Relaxed structures from a DFT study of Cl on Se's site in free-standing monolayer 2H-WSe2

They can include metastable forms and reference structures, such as a clean host or a free molecule. Learned potentials proposed many of the starting structures, and made any amorphous part.

A slab (ClSe71W36, charge -2, net moment 1 μB), relaxed in rev-vdW-DF2:
108
Lattice="19.8263 0 0 -9.9132 17.1701 0 0 0 19" pbc="T T F"
Se 0 1.888 7.475
Se 9.913 13.343 7.65
Se -8.256 16.2 7.607
Se 8.256 16.199 7.607
Se 6.599 1.907 7.68
Se 9.913 1.908 7.695
Se 13.227 1.907 7.68
Se 3.23 1.974 7.748
Se 16.596 1.974 7.748
Se 4.961 4.77 7.698
Se 8.261 4.764 7.699
Se 11.565 4.764 7.7
Se 14.866 4.77 7.698
Se -3.293 7.622 7.684
Se 0 7.592 7.7
Se 3.293 7.622 7.684
Se 6.606 7.627 7.697
Se 9.913 7.626 7.691
Se 13.221 7.627 7.697
Se -4.953 10.485 7.688
Se -1.649 10.48 7.694
Se 1.648 10.48 7.694
Se 4.953 10.485 7.688
Se 8.258 10.487 7.678
Se 11.569 10.487 7.678
Se 6.601 13.35 7.661
Se -6.601 13.35 7.661
Se -3.302 13.356 7.68
Se 0 13.352 7.683
Se 3.302 13.356 7.68
Se -4.965 16.235 7.672
Se -1.654 16.22 7.688
Se 1.654 16.22 7.688
Se 4.965 16.235 7.672
Se -1.657 4.698 7.763
Se 1.657 4.698 7.763
W -0.001 0.055 9.201
W 9.913 11.448 9.349
W -4.963 14.317 9.349
W 4.963 14.317 9.349
W 8.265 14.309 9.322
W 11.561 14.309 9.323
W -6.647 17.165 9.333
W 6.647 17.165 9.332
W 6.6 0.006 9.365
W 13.226 0.006 9.365
W -1.402 2.75 9.419
W 1.402 2.751 9.419
W 8.251 2.847 9.375
W 11.575 2.847 9.375
W 4.989 2.877 9.381
W 14.838 2.877 9.381
W 0 5.709 9.402
W 3.341 5.744 9.384
W 6.61 5.72 9.378
W 9.913 5.721 9.376
W 13.216 5.72 9.378
W 16.486 5.744 9.385
W -4.941 8.58 9.372
W -1.649 8.57 9.378
W 1.649 8.569 9.378
W 4.941 8.58 9.372
W 8.264 8.589 9.368
W 11.563 8.589 9.368
W -3.305 11.449 9.364
W 0 11.448 9.368
W 3.305 11.449 9.364
W -6.611 11.456 9.356
W 6.61 11.456 9.356
W -1.651 14.308 9.363
W 1.651 14.308 9.363
W 0 17.167 9.37
Se 3.247 1.918 11.016
Se 16.58 1.918 11.016
Se 6.61 7.637 11.05
Se -4.961 10.5 11.04
Se -1.653 10.493 11.045
Se 1.653 10.493 11.045
Se 4.961 10.5 11.04
Se 8.263 10.505 11.038
Se 11.563 10.505 11.038
Se -6.624 13.378 11.027
Se -3.316 13.364 11.037
Se 0 13.357 11.046
Se 3.316 13.364 11.037
Se 6.624 13.378 11.027
Se 9.913 13.37 11.011
Se -4.995 16.23 11.025
Se -1.661 16.214 11.045
Se 1.66 16.214 11.045
Se 4.995 16.23 11.025
Se -8.33 16.266 10.979
Se 8.33 16.266 10.979
Se 6.603 1.894 11.068
Se 9.913 1.902 11.052
Se 13.223 1.894 11.068
Se -1.67 4.747 11.057
Se 1.67 4.747 11.057
Se 4.965 4.769 11.066
Se 8.263 4.763 11.055
Se 11.563 4.763 11.055
Se 14.862 4.769 11.067
Se -3.299 7.636 11.073
Se 0 7.616 11.071
Se 3.3 7.636 11.073
Se 9.913 7.635 11.051
Se 13.217 7.637 11.05
Cl 0.001 2.161 11.525

A slab (ClSe161W81, charge -2, net moment 1 μB), relaxed in r2SCAN+rVV10:
243
Lattice="29.6926 0 0 -14.8463 25.7145 0 0 0 19" pbc="T T F"
Se 0 1.88 7.488
Se -13.18 24.746 7.61
Se 13.18 24.746 7.61
Se 6.59 1.907 7.702
Se 9.893 1.906 7.723
Se 13.196 1.903 7.724
Se 16.496 1.903 7.724
Se 19.8 1.906 7.723
Se 23.103 1.907 7.702
Se 4.957 4.767 7.724
Se 8.249 4.758 7.728
Se 11.546 4.758 7.727
Se 14.846 4.759 7.727
Se 18.147 4.758 7.727
Se 21.444 4.758 7.728
Se 24.736 4.767 7.724
Se -3.289 7.612 7.718
Se 0 7.578 7.734
Se 3.289 7.612 7.718
Se 6.595 7.618 7.73
Se 9.894 7.616 7.727
Se 13.195 7.616 7.727
Se 16.497 7.616 7.727
Se 19.799 7.616 7.728
Se 23.098 7.617 7.731
Se -4.944 10.469 7.727
Se -1.645 10.46 7.732
Se 1.645 10.46 7.731
Se 4.944 10.469 7.727
Se 8.244 10.474 7.723
Se 11.545 10.473 7.722
Se 14.846 10.473 7.721
Se 18.148 10.473 7.722
Se 21.449 10.474 7.723
Se -6.594 13.331 7.718
Se -3.295 13.327 7.721
Se 0 13.327 7.723
Se 3.295 13.327 7.721
Se 6.594 13.331 7.718
Se 9.894 13.331 7.715
Se 13.195 13.331 7.712
Se 16.497 13.331 7.712
Se 19.799 13.331 7.715
Se -8.243 16.19 7.708
Se -4.945 16.189 7.715
Se -1.648 16.187 7.718
Se 1.648 16.187 7.718
Se 4.945 16.189 7.715
Se 8.243 16.19 7.708
Se 11.543 16.189 7.702
Se 14.846 16.189 7.699
Se 18.15 16.189 7.702
Se -9.893 19.049 7.695
Se -6.595 19.049 7.706
Se -3.297 19.047 7.713
Se 0 19.047 7.716
Se 3.297 19.047 7.713
Se 6.595 19.049 7.706
Se 9.893 19.049 7.695
Se 13.192 19.045 7.684
Se 16.501 19.045 7.684
Se -11.537 21.904 7.67
Se -8.245 21.912 7.694
Se -4.947 21.907 7.709
Se -1.649 21.905 7.716
Se 1.649 21.905 7.716
Se 4.947 21.907 7.709
Se 8.245 21.912 7.694
Se 11.537 21.904 7.67
Se 14.846 21.897 7.655
Se -9.904 24.786 7.686
Se -6.602 24.768 7.711
Se -3.3 24.763 7.718
Se 0 24.762 7.72
Se 3.3 24.763 7.718
Se 6.602 24.768 7.711
Se 9.904 24.786 7.686
Se 3.225 1.977 7.772
Se 26.468 1.977 7.772
Se -1.658 4.689 7.793
Se 1.658 4.689 7.792
W 0 0.039 9.184
W -11.548 20.01 9.348
W 11.548 20.01 9.348
W 14.846 20.004 9.337
W -9.904 22.87 9.345
W 9.904 22.87 9.345
W 13.201 22.86 9.312
W 16.491 22.86 9.312
W -11.582 25.712 9.332
W 11.582 25.711 9.332
W 6.586 0.007 9.369
W 9.894 -0.003 9.381
W 19.798 -0.003 9.381
W 23.106 0.007 9.37
W -1.385 2.739 9.425
W 1.385 2.739 9.425
W 8.236 2.844 9.386
W 21.457 2.844 9.387
W 4.987 2.878 9.388
W 11.546 2.851 9.389
W 14.846 2.853 9.39
W 18.146 2.851 9.389
W 24.706 2.878 9.389
W 0 5.696 9.415
W 3.344 5.734 9.398
W 6.601 5.711 9.393
W 9.898 5.711 9.392
W 13.197 5.711 9.391
W 16.496 5.711 9.391
W 19.794 5.711 9.392
W 23.091 5.711 9.393
W 26.349 5.734 9.398
W -4.934 8.565 9.392
W -1.646 8.553 9.397
W 1.646 8.553 9.397
W 4.934 8.565 9.392
W 8.247 8.573 9.391
W 11.545 8.571 9.389
W 14.846 8.57 9.389
W 18.147 8.571 9.389
W 21.445 8.573 9.391
W -6.596 11.43 9.386
W -3.297 11.426 9.389
W 0 11.426 9.39
W 3.297 11.426 9.389
W 6.596 11.43 9.386
W 9.896 11.43 9.384
W 13.196 11.43 9.382
W 16.497 11.43 9.382
W 19.797 11.43 9.384
W -8.245 14.289 9.378
W -4.946 14.286 9.382
W -1.648 14.285 9.385
W 1.648 14.285 9.385
W 4.946 14.287 9.382
W 8.245 14.289 9.378
W 11.546 14.289 9.373
W 14.846 14.29 9.371
W 18.147 14.289 9.373
W -9.896 17.148 9.365
W -6.598 17.146 9.373
W -3.298 17.144 9.379
W 0 17.143 9.382
W 3.298 17.144 9.379
W 6.598 17.146 9.373
W 9.896 17.148 9.366
W 13.196 17.148 9.358
W 16.497 17.148 9.358
W -8.25 20.007 9.361
W -4.949 20.002 9.373
W -1.65 20 9.379
W 1.65 20 9.379
W 4.949 20.002 9.373
W 8.25 20.007 9.361
W -6.602 22.858 9.368
W -3.301 22.856 9.379
W 0 22.855 9.382
W 3.301 22.856 9.379
W 6.602 22.858 9.368
W -1.65 25.711 9.385
W 1.65 25.711 9.386
Se 3.239 1.915 11.001
Se 9.89 1.898 11.049
Se 19.803 1.898 11.049
Se 26.454 1.914 11.002
Se -1.672 4.733 11.05
Se 1.672 4.733 11.05
Se 11.546 10.48 11.049
Se 14.846 10.48 11.048
Se 18.146 10.48 11.049
Se -6.598 13.338 11.046
Se -3.298 13.333 11.049
Se 3.298 13.333 11.049
Se 6.598 13.338 11.046
Se 9.898 13.341 11.042
Se 13.197 13.342 11.039
Se 16.496 13.342 11.039
Se 19.795 13.341 11.042
Se -8.251 16.199 11.036
Se -4.951 16.195 11.042
Se -1.65 16.192 11.046
Se 1.65 16.192 11.046
Se 4.951 16.195 11.042
Se 8.251 16.199 11.036
Se 11.549 16.202 11.029
Se 14.846 16.204 11.026
Se 18.143 16.202 11.029
Se 0 19.049 11.044
Se -9.906 19.062 11.022
Se -6.606 19.056 11.033
Se -3.303 19.05 11.042
Se 3.303 19.05 11.041
Se 6.606 19.056 11.033
Se 9.906 19.062 11.022
Se 13.2 19.064 11.012
Se 16.492 19.064 11.012
Se -11.566 21.93 11.002
Se -8.266 21.917 11.022
Se -4.957 21.906 11.038
Se -1.652 21.904 11.044
Se 1.652 21.904 11.044
Se 4.957 21.906 11.038
Se 8.266 21.916 11.022
Se 11.566 21.93 11.002
Se 14.846 21.922 10.985
Se -13.266 24.81 10.954
Se -9.94 24.775 11.011
Se -6.615 24.759 11.035
Se -3.305 24.758 11.046
Se 0 24.758 11.049
Se 3.305 24.758 11.046
Se 6.615 24.759 11.035
Se 9.94 24.775 11.012
Se 13.266 24.81 10.955
Se 6.59 1.888 11.062
Se 13.195 1.899 11.052
Se 16.497 1.899 11.053
Se 23.102 1.888 11.063
Se 4.96 4.759 11.064
Se 8.25 4.753 11.054
Se 11.546 4.756 11.054
Se 14.846 4.757 11.055
Se 18.146 4.756 11.054
Se 21.443 4.753 11.054
Se 24.733 4.759 11.064
Se -3.294 7.618 11.074
Se 0 7.595 11.071
Se 3.294 7.618 11.074
Se 6.596 7.619 11.054
Se 9.895 7.618 11.054
Se 13.196 7.618 11.053
Se 16.497 7.618 11.053
Se 19.797 7.618 11.054
Se 23.096 7.619 11.054
Se -4.947 10.474 11.052
Se -1.647 10.468 11.053
Se 1.647 10.468 11.053
Se 4.947 10.474 11.051
Se 8.246 10.48 11.051
Se 21.446 10.48 11.051
Se 0 13.333 11.051
Cl 0 2.149 11.512
